Relaxed surfaces of Cu2SbAgTe4 (I-4)

Miller indices refer to the conventional cell with roughly a = 6.2 Å, c = 12.2 Å. A slab's termination, or an adsorbate's site, needn't be the most stable one. Unless it was free, the lattice is the bulk crystal's, which may come from another functional.

A (112) slab (3 Ag, 6 Cu, 3 Sb and 12 Te atoms), relaxed in r2SCAN+rVV10 with the first 8 atoms held:
24
Lattice="7.5032 0 0 0 8.7185 0 0 0 22.515" pbc="T T F"
Te 1.217 6.713 10.748
Te 5.096 4.239 10.772
Te 1.078 2.006 10.944
Te 4.893 0.12 11.056
Cu 2.438 0 11.767
Cu 6.189 2.18 11.767
Sb 2.438 4.359 11.767
Ag 6.189 6.539 11.767
Te 3.776 2.259 7.146
Te 3.57 6.373 7.299
Te 0.022 8.549 7.328
Te 7.341 4.427 7.616
Ag 1.223 2.16 8.184
Cu 4.889 4.341 8.209
Cu 1.175 6.459 8.216
Sb 4.901 8.678 8.244
Te 6.213 2.273 14.318
Te 2.314 8.654 14.321
Te 6.035 6.558 14.546
Te 2.321 4.512 14.713
Cu 7.355 4.459 14.73
Cu 3.592 6.614 14.81
Ag 3.607 2.186 14.862
Sb 7.378 0.074 15.666

A (110) slab (3 Ag, 6 Cu, 3 Sb and 12 Te atoms), relaxed in r2SCAN+rVV10 with the first 8 atoms held:
24
Lattice="7.5032 0 0 -2.4378 7.0961 0 0 0 25.5923" pbc="T T F"
Te 2.61 6.385 11.559
Cu 0 0 11.679
Sb 2.533 3.548 11.679
Te -0.125 2.554 11.8
Te -1.217 6.077 13.685
Ag 3.752 0 13.859
Cu -1.219 3.548 13.859
Te 3.893 2.725 14.033
Te 0.018 2.573 7.067
Sb -2.292 6.856 7.207
Te 2.467 6.155 7.384
Cu 2.1 3.695 7.936
Te 3.815 2.507 9.372
Ag -1.082 3.515 9.38
Cu 1.318 7.058 9.464
Te -1.108 6.264 9.694
Te 0.173 2.833 15.86
Sb 7.422 0.01 15.977
Te 2.38 5.969 16.13
Cu 2.663 3.397 16.226
Cu 3.381 0.318 17.522
Ag 5.746 3.719 17.513
Te -1.193 6.302 18.233
Te 3.522 2.596 18.434

A (102) slab (5 Ag, 10 Cu, 5 Sb and 20 Te atoms), relaxed in r2SCAN+rVV10 with the first 8 atoms held:
40
Lattice="6.1649 0 0 0 17.3552 0 0 0 23.3699" pbc="T T F"
Te 1.503 0.168 11.539
Cu 3.082 2.149 11.643
Te 1.749 4.304 11.575
Cu 3.082 6.488 11.643
Ag 3.082 10.826 11.643
Te 1.333 12.928 11.628
Sb 3.082 15.165 11.643
Te 1.579 8.551 11.831
Te 1.639 4.323 7.018
Sb 3.294 2.066 7.126
Te 1.208 0.208 7.204
Te 1.501 8.591 7.294
Te 1.623 12.939 7.322
Cu 2.615 6.427 7.918
Ag 2.592 15.375 7.93
Cu 2.562 10.766 7.991
Ag 0.159 4.232 9.299
Cu 0.156 13.066 9.35
Te 4.607 11.118 9.359
Te 4.866 15.189 9.399
Cu 0.027 0.06 9.466
Te 4.497 6.318 9.519
Sb 6.068 8.667 9.546
Te 4.613 2.083 9.642
Sb 6.063 4.318 13.727
Te 4.62 6.758 13.719
Te 4.487 1.926 13.772
Te 4.746 10.818 13.761
Cu 0.032 12.916 13.812
Cu 0.079 8.748 13.884
Te 4.755 15.057 13.933
Ag 0.31 17.303 14.053
Cu 2.516 2.116 15.284
Cu 2.695 15.046 15.344
Ag 2.539 6.513 15.412
Te 1.408 13.003 15.96
Te 1.321 4.176 16.073
Te 1.356 8.853 16.078
Sb 3.245 10.895 16.18
Te 1.98 17.243 16.178

A (121) slab (4 Ag, 8 Cu, 4 Sb and 16 Te atoms), relaxed in r2SCAN+rVV10 with the first 13 atoms held:
32
Lattice="7.5032 0 0 0.095 11.5022 0 0 0 24.6436" pbc="T T F"
Te 3.845 10.054 10.495
Ag 1.314 9.045 10.72
Te 2.658 2.527 10.904
Sb 7.503 1.652 11.392
Te 1.173 6.458 11.592
Cu 6.284 5.762 12.065
Te 7.521 10.575 12.579
Cu 5.065 9.871 12.737
Te 6.283 3.487 13.184
Ag 3.752 2.478 13.41
Te 5.19 7.462 13.594
Sb 2.533 6.588 14.082
Te 3.705 11.393 14.281
Te 2.225 1.345 7.273
Te 1.848 4.168 7.527
Cu 0.263 0.068 8.204
Te 0.138 9.076 8.214
Sb 4.943 8.379 8.521
Ag 7.04 4.403 8.861
Te 6.011 1.704 9.004
Cu 3.622 0.798 9.316
Te 4.956 5.849 9.838
Cu 2.419 4.88 9.925
Cu 1.276 10.66 14.76
Te 2.278 4.08 15.308
Cu 7.29 3.234 15.569
Cu 4.725 3.475 15.671
Ag 6.599 6.662 15.776
Te 1.275 8.344 15.794
Te 0.135 0.797 16.388
Sb 4.896 1.014 16.493
Te 6.133 4.606 17.39

A (114) slab (5 Ag, 10 Cu, 5 Sb and 20 Te atoms), relaxed in r2SCAN+rVV10 with the first 16 atoms held:
40
Lattice="8.7185 0 0 4.3593 10.6446 0 0 0 25.7269" pbc="T T F"
Te 10.724 6.263 10.886
Ag 2.18 3.537 11.003
Cu 6.539 3.537 11.003
Te 6.713 6.066 11.024
Te 4.479 9.911 12.202
Sb 4.359 7.074 12.254
Cu 8.719 7.074 12.254
Te 8.598 9.626 12.401
Te 6.365 2.692 13.387
Te 2.354 2.496 13.525
Cu 6.539 10.611 13.504
Ag 10.898 10.611 13.504
Te 8.839 6.341 14.703
Cu 4.359 3.504 14.755
Sb 8.719 3.504 14.755
Te 4.239 6.056 14.902
Te 4.149 6.673 7.182
Te 8.452 6.079 7.346
Sb 9.766 3.721 7.739
Te 11.59 9.152 7.995
Te 6.666 10.086 8.29
Cu 10.599 6.833 8.395
Cu 3.217 4.767 8.731
Ag 6.354 7.4 8.695
Te 4.561 2.775 9.681
Cu 4.495 10.36 9.669
Sb 8.995 10.544 9.685
Te 8.556 2.358 9.903
Te 6.663 9.658 15.906
Te 11.051 9.538 16.059
Ag 6.541 6.782 16.218
Cu 10.858 6.889 16.17
Cu 0.117 0.122 16.502
Te 4.659 2.778 17.193
Te 8.887 2.477 17.352
Ag 2.372 4.263 17.459
Sb 8.827 10.578 17.535
Cu 6.832 3.903 17.753
Te 10.124 6.506 18.604
Te 7.361 6.104 18.75

A (211) slab (4 Ag, 8 Cu, 4 Sb and 16 Te atoms), relaxed in r2SCAN+rVV10 with the first 13 atoms held:
32
Lattice="7.5032 0 0 -0.095 11.5022 0 0 0 24.6363" pbc="T T F"
Te -0.018 7.18 10.27
Ag 1.219 2.457 10.562
Te 6.191 3.334 11.109
Sb 7.408 9.85 11.234
Te 4.75 10.816 11.5
Cu 6.189 5.741 11.906
Te 3.798 6.568 12.057
Cu 4.97 1.631 12.579
Te 2.515 2.244 12.96
Ag 3.657 9.024 13.251
Te 1.126 9.901 13.798
Sb 2.438 4.915 13.923
Te 7.283 5.88 14.189
Te 4.664 0.989 7.518
Te 3.009 8.439 7.969
Cu 6.821 0.352 8.42
Sb 5.018 3.615 8.527
Te 2.326 4.252 8.784
Cu 3.839 10.567 9.106
Ag 5.114 7.522 9.19
Te 1.387 11.477 9.473
Cu 2.536 6.629 9.744
Cu 1.287 0.794 14.649
Te 6.291 1.523 14.819
Cu 0.142 8.145 15.379
Ag 5.685 4.083 15.48
Te 5.141 8.798 15.588
Te 3.373 5.075 16.521
Cu 3.138 7.564 16.47
Sb 5.125 11.315 16.813
Te 2.363 0.182 16.896
Te 1.402 9.016 17.449

A (213) slab (5 Ag, 10 Cu, 5 Sb and 20 Te atoms), relaxed in r2SCAN+rVV10 with the first 15 atoms held:
40
Lattice="7.5032 0 0 2.5327 13.5506 0 0 0 25.3279" pbc="T T F"
Cu 3.752 10.518 10.709
Te 3.75 1.609 10.912
Sb 7.503 12.622 11.279
Te 7.426 3.58 11.766
Ag 1.219 1.175 11.85
Te 3.61 5.429 12.151
Cu 4.97 3.278 12.421
Te 7.628 7.63 12.571
Cu 1.219 5.382 12.991
Te 3.75 10.024 13.195
Sb 4.97 7.485 13.562
Te 7.426 11.995 14.049
Ag 8.722 9.589 14.133
Te 1.078 0.293 14.434
Cu 4.97 11.693 14.704
Te 2.366 0.811 6.662
Te 6.12 2.345 7.561
Cu 0.397 0.653 8.199
Te 2.65 4.407 8.182
Cu 3.692 2.081 8.397
Ag 5.017 12.399 8.417
Te 6.335 6.737 8.501
Sb 7.497 4.279 9.028
Te 2.465 8.766 9.404
Ag 3.833 6.446 9.601
Te 6.193 10.503 9.889
Cu 7.611 8.268 10.09
Te 2.641 12.767 10.257
Te 4.949 2.377 14.835
Cu 6.221 0.2 15.318
Te 1.28 4.66 15.464
Ag 6.099 4.582 15.843
Sb 2.451 2.14 16.112
Cu 2.431 6.714 16.325
Te 4.92 6.948 16.384
Te 8.565 8.745 16.759
Cu 6.079 9.116 16.865
Te 5.039 11.32 17.236
Te 8.4 12.937 17.665
Sb 2.436 10.761 18.255

A (116) slab (6 Ag, 12 Cu, 6 Sb and 24 Te atoms), relaxed in r2SCAN+rVV10 with the first 16 atoms held:
48
Lattice="8.7185 0 0 0 14.4334 0 0 0 24.2101" pbc="T T F"
Cu 0 6.534 10.889
Sb 4.359 6.534 10.889
Cu 2.18 13.75 10.889
Ag 6.539 13.75 10.889
Te 6.365 2.022 11.246
Te 2.354 1.804 11.348
Te 4.479 9.337 11.33
Te 8.598 9.022 11.477
Sb 0 2.584 12.733
Cu 4.359 2.584 12.733
Ag 2.18 9.801 12.733
Cu 6.539 9.801 12.733
Te 2.006 12.506 13.09
Te 0.12 5.387 13.174
Te 6.713 12.288 13.192
Te 4.239 5.072 13.321
Te 8.102 2.585 7.186
Te 6.417 10.367 7.275
Te 2.17 9.974 7.514
Sb 5.346 14.417 7.627
Te 4.051 2.392 7.912
Ag 5.884 7.979 8.294
Ag 1.409 2.061 8.817
Cu 7.414 0.935 8.931
Cu 6.284 3.23 8.911
Cu 4.385 10.386 8.943
Sb 8.616 10.548 9.031
Cu 3.073 8.244 9.09
Te 0.243 13.344 9.332
Te 2.111 5.922 9.384
Te 6.682 5.695 9.455
Te 4.21 12.866 9.672
Cu 8.716 13.037 14.546
Ag 6.52 5.747 14.692
Sb 4.293 13.071 14.713
Cu 2.13 5.502 14.752
Te 1.976 8.123 14.907
Te 6.146 8.591 14.947
Te 4.526 1.549 15.043
Te 8.716 1.113 15.165
Ag 2.195 2.788 15.647
Cu 3.904 9.558 15.712
Cu 6.716 2.514 15.813
Sb 8.492 8.849 16.561
Te 0.325 11.649 16.709
Te 7.25 4.581 17.076
Te 1.309 4.861 17.107
Te 3.08 11.484 17.083

A (123) slab (5 Ag, 10 Cu, 5 Sb and 20 Te atoms), relaxed in r2SCAN+rVV10 with the first 15 atoms held:
40
Lattice="7.5032 0 0 -2.5327 13.5506 0 0 0 25.7017" pbc="T T F"
Te -0.22 6.442 10.982
Cu 2.438 1.858 11.195
Te 3.658 4.061 11.653
Cu 3.657 13.305 11.766
Te -0.018 1.928 11.913
Sb -0.095 11.201 12.336
Te 3.798 0.138 12.515
Ag 3.657 9.098 12.907
Te 4.75 11.578 13.265
Cu -0.095 6.994 13.478
Te 1.126 9.197 13.936
Cu 3.657 4.891 14.049
Te 4.953 7.065 14.196
Sb -0.095 2.787 14.619
Te 1.265 5.274 14.798
Sb 4.917 0.978 7.435
Te 2.366 5.595 7.418
Te 6.136 3.44 7.797
Cu 1.114 3.507 7.841
Te 2.422 1.523 8.653
Ag -1.311 12.73 8.822
Te 3.562 12.707 9.287
Te -0.07 10.468 9.503
Cu 2.397 10.525 9.458
Sb 2.433 6.112 10.049
Cu -1.284 8.388 9.979
Te 3.785 8.614 10.176
Ag 6.173 3.918 10.496
Ag 3.37 0.509 15.199
Te 4.754 3.053 15.477
Cu 4.825 12.259 15.733
Cu 1.054 10.182 16.293
Te 0.968 0.948 16.373
Te 2.418 12.275 16.47
Sb 4.741 8.25 16.786
Cu 5.539 4.79 17
Ag 0.473 6.302 17.12
Te -1.316 10.619 17.144
Te 2.136 8.415 17.749
Te 5.792 6.509 18.699
